Relaxed crystal structures

Mn2GeO6 (P21/c), relaxed in r2SCAN:
{"group": "P2_1/c", "cell": {"a": 7.229, "b": 4.397, "c": 5.243, "beta": 94.24}, "sites": [["Ge", "2a", 0, 0, 0], ["Mn", "4e", 0.3347, -0.0026, 0.3366], ["O", "4e", 0.1013, 0.3081, 0.7968], ["O", "4e", 0.4346, 0.3058, 0.1303], ["O", "4e", 0.7681, 0.3066, 0.4632]]}

Mn2GeSe4 (P-42m), relaxed in r2SCAN:
{"group": "P-42m", "cell": {"a": 5.8, "c": 5.345}, "sites": [["Ge", "1a", 0, 0, 0], ["Mn", "2f", 0.5, 0, 0.5], ["Se", "4n", 0.2514, 0.2514, 0.224]]}

Mn2GeSe4 (I-42m), relaxed in r2SCAN:
{"group": "I-42m", "cell": {"a": 5.904, "c": 10.594}, "sites": [["Ge", "2a", 0, 0, 0], ["Mn", "4d", 0, 0.5, 0.25], ["Se", "8i", 0.2431, 0.2431, 0.116]]}

MnGeP2 (I-42d), relaxed in HSE06:
{"group": "I-42d", "cell": {"a": 5.642, "c": 10.624}, "sites": [["Mn", "4a", 0, 0, 0], ["Ge", "4b", 0, 0, 0.5], ["P", "8d", 0.2705, 0.25, 0.125]]}
